Relaxed structures from a DFT study of atomic C adsorbed on Al-terminated θ-CuAl2(001) precovered with 10.9 O per nm²

They can include metastable forms and reference structures, such as a clean host or a free molecule. Learned potentials proposed many of the starting structures, and made any amorphous part.

A slab (Al64CCu24O16), relaxed in rev-vdW-DF2 with the first 48 atoms held:
105
Lattice="12.0884 0 0 0 12.0884 0 0 0 22.5" pbc="T T F"
Al 3.979 0.957 6
Al 10.023 0.957 6
Al 0.957 2.065 6
Al 7.001 2.065 6
Al 5.088 3.979 6
Al 11.132 3.979 6
Al 2.065 5.088 6
Al 8.11 5.088 6
Al 3.979 7.001 6
Al 10.023 7.001 6
Al 0.957 8.11 6
Al 7.001 8.11 6
Al 5.088 10.023 6
Al 11.132 10.023 6
Al 2.065 11.132 6
Al 8.11 11.132 6
Cu 0 0 7.218
Cu 6.044 0 7.218
Cu 3.022 3.022 7.218
Cu 9.066 3.022 7.218
Cu 0 6.044 7.218
Cu 6.044 6.044 7.218
Cu 3.022 9.066 7.218
Cu 9.066 9.066 7.218
Al 2.065 0.957 8.435
Al 8.11 0.957 8.435
Al 5.088 2.065 8.435
Al 11.132 2.065 8.435
Al 0.957 3.979 8.435
Al 7.001 3.979 8.435
Al 3.979 5.088 8.435
Al 10.023 5.088 8.435
Al 2.065 7.001 8.435
Al 8.11 7.001 8.435
Al 5.088 8.11 8.435
Al 11.132 8.11 8.435
Al 0.957 10.023 8.435
Al 7.001 10.023 8.435
Al 3.979 11.132 8.435
Al 10.023 11.132 8.435
Cu 0 0 9.653
Cu 6.044 0 9.653
Cu 3.022 3.022 9.653
Cu 9.066 3.022 9.653
Cu 0 6.044 9.653
Cu 6.044 6.044 9.653
Cu 3.022 9.066 9.653
Cu 9.066 9.066 9.653
Al 0.923 8.147 10.733
Al 3.949 0.945 10.845
Al 0.94 2.145 10.77
Al 7.001 2.125 10.753
Al 3.909 6.963 10.813
Al 6.983 8.125 10.779
Al 2.004 11.048 10.84
Al 10.014 0.987 10.876
Al 5.015 4.056 10.914
Al 1.992 4.987 10.85
Al 9.952 7.014 10.899
Al 8.02 11.123 10.874
Al 11.003 4.125 11.04
Al 7.987 4.987 11.04
Al 5.013 10.115 10.982
Al 10.997 10.112 11.047
Cu 0.011 0.137 12.025
Cu 6.023 0.184 12.007
Cu 5.961 6.193 11.989
Cu 2.996 8.985 12.049
Cu 9.118 2.974 12.139
Cu 12.047 6.215 12.064
Cu 3.032 2.974 12.188
Cu 9.048 9.094 12.168
Al 7.466 1.704 13.427
Al 1.431 7.671 13.411
Al 1.354 4.829 13.454
Al 1.492 10.661 13.633
Al 6.763 4.858 13.834
Al 4.219 6.439 13.815
Al 6.799 7.699 13.783
O 7.676 9.235 13.796
Al 7.099 10.925 13.762
Al 4.302 0.119 13.883
O 0.758 0.2 13.884
Al 1.492 1.814 13.977
Al 4.305 9.531 14.047
C 3.415 1.901 14.075
Al 10.723 3.244 14.224
O 0.531 3.345 14.202
O 2.43 6.25 14.169
O 0.593 9.159 14.175
Al 10.849 9.2 14.238
O 6.523 3.051 14.259
Al 4.711 3.244 14.297
O 8.1 0.243 14.415
O 3.086 10.879 14.393
O 5.087 7.943 14.515
O 5.49 10.842 14.55
O 4.987 4.985 14.598
O 7.727 6.268 14.575
Al 9.858 0.207 14.734
Al 9.52 6.236 14.71
O 10.281 7.722 14.898
O 10.41 10.718 14.907
O 10.513 1.728 15.039
O 10.136 4.693 14.954

A slab (Al64CCu24O16), relaxed in rev-vdW-DF2 with the first 48 atoms held:
105
Lattice="12.0884 0 0 0 12.0884 0 0 0 22.5" pbc="T T F"
Al 3.979 0.957 6
Al 10.023 0.957 6
Al 0.957 2.065 6
Al 7.001 2.065 6
Al 5.088 3.979 6
Al 11.132 3.979 6
Al 2.065 5.088 6
Al 8.11 5.088 6
Al 3.979 7.001 6
Al 10.023 7.001 6
Al 0.957 8.11 6
Al 7.001 8.11 6
Al 5.088 10.023 6
Al 11.132 10.023 6
Al 2.065 11.132 6
Al 8.11 11.132 6
Cu 0 0 7.218
Cu 6.044 0 7.218
Cu 3.022 3.022 7.218
Cu 9.066 3.022 7.218
Cu 0 6.044 7.218
Cu 6.044 6.044 7.218
Cu 3.022 9.066 7.218
Cu 9.066 9.066 7.218
Al 2.065 0.957 8.435
Al 8.11 0.957 8.435
Al 5.088 2.065 8.435
Al 11.132 2.065 8.435
Al 0.957 3.979 8.435
Al 7.001 3.979 8.435
Al 3.979 5.088 8.435
Al 10.023 5.088 8.435
Al 2.065 7.001 8.435
Al 8.11 7.001 8.435
Al 5.088 8.11 8.435
Al 11.132 8.11 8.435
Al 0.957 10.023 8.435
Al 7.001 10.023 8.435
Al 3.979 11.132 8.435
Al 10.023 11.132 8.435
Cu 0 0 9.653
Cu 6.044 0 9.653
Cu 3.022 3.022 9.653
Cu 9.066 3.022 9.653
Cu 0 6.044 9.653
Cu 6.044 6.044 9.653
Cu 3.022 9.066 9.653
Cu 9.066 9.066 9.653
Al 2.064 5.037 10.731
Al 11.171 9.991 10.739
Al 7.03 2.069 10.773
Al 0.996 8.046 10.816
Al 7.014 8.129 10.778
Al 5.089 10.095 10.819
Al 1.999 11.071 10.837
Al 3.959 0.967 10.891
Al 11.16 3.934 10.892
Al 5.107 4.088 10.949
Al 3.996 6.974 10.876
Al 8.019 11.154 10.922
Al 1.098 1.884 11.04
Al 8.06 5.062 10.963
Al 10.148 1.01 11.053
Al 10.069 7.035 11.228
Cu 3.104 8.956 12.039
Cu 9.133 9.213 12.03
Cu 5.938 0.101 12.093
Cu 9.167 3.048 12.113
Cu 3.109 3.118 12.057
Cu 0.095 5.923 12.062
Cu 6.033 6.269 12.089
Cu 12.048 11.833 12.148
C 9.747 7.759 13.31
Al 7.603 1.658 13.383
Al 1.65 4.596 13.435
Al 1.476 7.418 13.4
Al 7.647 7.655 13.564
Al 1.671 10.516 13.602
O 3.487 10.016 13.8
Al 2.162 1.793 13.927
Al 6.744 4.803 13.919
Al 11.004 9.188 13.905
Al 4.743 3.098 13.956
Al 9.722 5.906 13.996
Al 6.936 11.035 13.99
O 6.58 2.966 14.112
O 0.732 8.957 14.145
Al 4.125 11.973 14.138
O 2.49 6.079 14.178
Al 4.294 6.336 14.157
O 6.81 9.196 14.159
O 2.226 0.014 14.296
Al 10.059 0.063 14.36
O 8.226 0.191 14.361
O 0.958 3.136 14.378
Al 11.203 3.088 14.361
O 7.968 5.978 14.513
Al 4.991 9.31 14.621
O 3.921 1.694 14.662
O 5.021 4.774 14.656
O 10.616 4.66 14.755
O 10.478 10.55 14.808
O 10.725 1.543 14.904
O 4.616 7.727 15.114
O 5.405 11.054 15.069

A slab (Al64CCu24O16), relaxed in rev-vdW-DF2 with the first 48 atoms held:
105
Lattice="12.0884 0 0 0 12.0884 0 0 0 22.5" pbc="T T F"
Al 3.979 0.957 6
Al 10.023 0.957 6
Al 0.957 2.065 6
Al 7.001 2.065 6
Al 5.088 3.979 6
Al 11.132 3.979 6
Al 2.065 5.088 6
Al 8.11 5.088 6
Al 3.979 7.001 6
Al 10.023 7.001 6
Al 0.957 8.11 6
Al 7.001 8.11 6
Al 5.088 10.023 6
Al 11.132 10.023 6
Al 2.065 11.132 6
Al 8.11 11.132 6
Cu 0 0 7.218
Cu 6.044 0 7.218
Cu 3.022 3.022 7.218
Cu 9.066 3.022 7.218
Cu 0 6.044 7.218
Cu 6.044 6.044 7.218
Cu 3.022 9.066 7.218
Cu 9.066 9.066 7.218
Al 2.065 0.957 8.435
Al 8.11 0.957 8.435
Al 5.088 2.065 8.435
Al 11.132 2.065 8.435
Al 0.957 3.979 8.435
Al 7.001 3.979 8.435
Al 3.979 5.088 8.435
Al 10.023 5.088 8.435
Al 2.065 7.001 8.435
Al 8.11 7.001 8.435
Al 5.088 8.11 8.435
Al 11.132 8.11 8.435
Al 0.957 10.023 8.435
Al 7.001 10.023 8.435
Al 3.979 11.132 8.435
Al 10.023 11.132 8.435
Cu 0 0 9.653
Cu 6.044 0 9.653
Cu 3.022 3.022 9.653
Cu 9.066 3.022 9.653
Cu 0 6.044 9.653
Cu 6.044 6.044 9.653
Cu 3.022 9.066 9.653
Cu 9.066 9.066 9.653
Al 2.076 5.107 10.725
Al 2.081 11.164 10.738
Al 7.039 2.034 10.78
Al 1.007 2.114 10.81
Al 7.036 8.048 10.821
Al 0.965 8.132 10.782
Al 5.1 10.034 10.85
Al 8.071 11.104 10.842
Al 4.022 1.02 10.936
Al 5.085 3.995 10.866
Al 10.033 6.992 10.941
Al 3.985 7.097 10.936
Al 10.062 1.01 10.981
Al 11.034 4.024 11.009
Al 8.033 4.994 11.002
Al 11.052 10.078 11.027
Cu 6.036 0.003 12.037
Cu 3.04 3.15 12.039
Cu 5.998 6.082 11.995
Cu 0.039 0.101 12.054
Cu 0.047 6.02 12.06
Cu 9.057 3.001 12.169
Cu 9.108 9.017 12.158
Cu 2.976 9.216 12.153
Al 7.606 1.422 13.391
Al 1.576 4.641 13.411
Al 1.524 7.445 13.364
Al 1.927 1.754 13.743
O 1.01 0.237 13.816
Al 6.808 4.485 13.777
Al 6.907 7.419 13.804
O 7.671 9.021 13.79
Al 7.134 10.72 13.783
Al 4.303 11.758 13.829
Al 4.639 2.845 13.902
Al 4.373 6.122 13.857
C 2.99 10.216 13.941
O 6.478 2.657 14.135
O 2.582 6.124 14.14
Al 10.852 8.859 14.051
Al 1.044 10.524 14.111
Al 10.22 0.018 14.188
O 0.562 8.704 14.192
O 8.393 11.993 14.233
Al 11.053 3.103 14.331
O 0.821 3.18 14.28
O 3.668 1.342 14.45
O 5.026 4.574 14.508
O 11.152 10.62 14.52
O 7.782 5.922 14.553
O 5.207 7.624 14.638
Al 4.478 9.255 14.637
Al 9.569 5.995 14.738
O 5.61 10.643 14.778
O 10.601 1.537 14.858
O 10.1 7.588 14.945
O 10.385 4.542 14.999

A slab (Al64CCu24O16), relaxed in rev-vdW-DF2 with the first 48 atoms held:
105
Lattice="12.0884 0 0 0 12.0884 0 0 0 22.5" pbc="T T F"
Al 3.979 0.957 6
Al 10.023 0.957 6
Al 0.957 2.065 6
Al 7.001 2.065 6
Al 5.088 3.979 6
Al 11.132 3.979 6
Al 2.065 5.088 6
Al 8.11 5.088 6
Al 3.979 7.001 6
Al 10.023 7.001 6
Al 0.957 8.11 6
Al 7.001 8.11 6
Al 5.088 10.023 6
Al 11.132 10.023 6
Al 2.065 11.132 6
Al 8.11 11.132 6
Cu 0 0 7.218
Cu 6.044 0 7.218
Cu 3.022 3.022 7.218
Cu 9.066 3.022 7.218
Cu 0 6.044 7.218
Cu 6.044 6.044 7.218
Cu 3.022 9.066 7.218
Cu 9.066 9.066 7.218
Al 2.065 0.957 8.435
Al 8.11 0.957 8.435
Al 5.088 2.065 8.435
Al 11.132 2.065 8.435
Al 0.957 3.979 8.435
Al 7.001 3.979 8.435
Al 3.979 5.088 8.435
Al 10.023 5.088 8.435
Al 2.065 7.001 8.435
Al 8.11 7.001 8.435
Al 5.088 8.11 8.435
Al 11.132 8.11 8.435
Al 0.957 10.023 8.435
Al 7.001 10.023 8.435
Al 3.979 11.132 8.435
Al 10.023 11.132 8.435
Cu 0 0 9.653
Cu 6.044 0 9.653
Cu 3.022 3.022 9.653
Cu 9.066 3.022 9.653
Cu 0 6.044 9.653
Cu 6.044 6.044 9.653
Cu 3.022 9.066 9.653
Cu 9.066 9.066 9.653
Al 7.067 2.084 10.745
Al 1.967 5.072 10.809
Al 3.974 6.939 10.847
Al 1.004 8.104 10.826
Al 6.985 8.064 10.759
Al 11.077 10.055 10.825
Al 2.025 11.113 10.836
Al 3.979 1.009 10.903
Al 5.118 3.999 10.858
Al 11.176 3.997 10.925
Al 8.057 4.998 10.924
Al 10.043 6.96 10.95
Al 5.133 10.108 10.949
Al 8.064 11.122 10.879
Al 10.14 1.039 11.076
Al 1.097 1.913 11.057
Cu 3.149 9.072 11.937
Cu 6.049 6.083 11.977
Cu 6.011 0.171 12.051
Cu 9.161 3.12 12.139
Cu 3.11 3.188 12.063
Cu 8.965 8.897 12.107
Cu 0.047 6.241 12.242
Cu 0.006 11.919 12.171
C 10.289 7.341 12.949
Al 7.625 1.62 13.35
Al 1.661 4.694 13.476
Al 1.698 7.668 13.6
Al 1.592 10.502 13.616
Al 7.064 7.498 13.745
Al 2.185 1.72 13.844
Al 6.873 4.681 13.819
Al 10.954 9.024 13.75
Al 7.091 10.919 13.806
Al 4.76 3.141 13.939
Al 9.665 5.735 13.86
Al 4.441 6.221 13.857
O 7.515 9.206 13.868
Al 4.392 0.135 13.984
O 2.947 9.135 14.017
Al 4.727 9.254 13.956
O 6.59 2.892 14.111
O 2.557 11.949 14.146
O 2.651 6.199 14.197
O 0.588 9.013 14.177
Al 10.1 12.059 14.216
O 8.257 0.16 14.287
Al 11.265 2.986 14.39
O 1.011 3.122 14.369
O 7.947 6.014 14.486
O 5.34 7.685 14.507
O 5.135 4.779 14.628
O 10.285 10.384 14.564
O 5.347 10.79 14.642
O 3.933 1.77 14.697
O 10.534 4.51 14.716
O 10.805 1.409 14.864

A slab (Al64Cu24O16), relaxed in rev-vdW-DF2 with the first 48 atoms held:
104
Lattice="12.0884 0 0 0 12.0884 0 0 0 22.5" pbc="T T F"
Al 3.979 0.957 6
Al 10.023 0.957 6
Al 0.957 2.065 6
Al 7.001 2.065 6
Al 5.088 3.979 6
Al 11.132 3.979 6
Al 2.065 5.088 6
Al 8.11 5.088 6
Al 3.979 7.001 6
Al 10.023 7.001 6
Al 0.957 8.11 6
Al 7.001 8.11 6
Al 5.088 10.023 6
Al 11.132 10.023 6
Al 2.065 11.132 6
Al 8.11 11.132 6
Cu 0 0 7.218
Cu 6.044 0 7.218
Cu 3.022 3.022 7.218
Cu 9.066 3.022 7.218
Cu 0 6.044 7.218
Cu 6.044 6.044 7.218
Cu 3.022 9.066 7.218
Cu 9.066 9.066 7.218
Al 2.065 0.957 8.435
Al 8.11 0.957 8.435
Al 5.088 2.065 8.435
Al 11.132 2.065 8.435
Al 0.957 3.979 8.435
Al 7.001 3.979 8.435
Al 3.979 5.088 8.435
Al 10.023 5.088 8.435
Al 2.065 7.001 8.435
Al 8.11 7.001 8.435
Al 5.088 8.11 8.435
Al 11.132 8.11 8.435
Al 0.957 10.023 8.435
Al 7.001 10.023 8.435
Al 3.979 11.132 8.435
Al 10.023 11.132 8.435
Cu 0 0 9.653
Cu 6.044 0 9.653
Cu 3.022 3.022 9.653
Cu 9.066 3.022 9.653
Cu 0 6.044 9.653
Cu 6.044 6.044 9.653
Cu 3.022 9.066 9.653
Cu 9.066 9.066 9.653
Al 0.932 2.144 10.732
Al 0.949 8.149 10.742
Al 7.032 2.081 10.77
Al 2.01 5.051 10.791
Al 7.001 8.079 10.795
Al 2.044 11.078 10.818
Al 10.004 0.95 10.865
Al 5.033 4.018 10.928
Al 3.951 7.005 10.854
Al 9.972 6.99 10.88
Al 8.009 11.091 10.885
Al 3.98 1.022 10.953
Al 11.015 4.141 11.028
Al 7.992 4.953 11.035
Al 5.052 10.09 10.956
Al 11.015 10.083 11.03
Cu 12.074 0.077 12.028
Cu 5.98 6.116 11.998
Cu 6.026 0.132 12.053
Cu 9.168 2.946 12.132
Cu 0.002 6.224 12.07
Cu 3.024 9.06 12.054
Cu 3.014 3.103 12.168
Cu 9.084 9.049 12.153
Al 7.559 1.616 13.413
Al 1.343 1.913 13.449
Al 1.42 4.808 13.441
Al 1.517 7.666 13.405
Al 1.676 10.664 13.68
Al 7.218 10.798 13.727
O 0.968 0.222 13.834
Al 6.822 7.595 13.773
O 7.76 9.099 13.773
Al 6.715 4.745 13.881
Al 4.277 6.27 13.865
Al 4.691 2.908 14.107
Al 4.386 9.47 14.051
O 6.586 2.942 14.18
O 0.493 3.359 14.155
O 2.481 6.23 14.164
O 0.707 9.162 14.197
Al 10.963 9.159 14.239
Al 4.604 0.077 14.268
Al 10.715 3.225 14.263
O 8.181 0.143 14.383
O 5.109 7.835 14.502
O 3.252 10.895 14.51
O 4.963 4.75 14.578
O 7.73 6.174 14.581
O 5.67 10.66 14.621
Al 9.929 0.142 14.729
Al 9.525 6.194 14.721
O 10.331 7.671 14.827
O 10.51 10.666 14.919
O 10.539 1.679 15.026
O 10.129 4.656 15.017
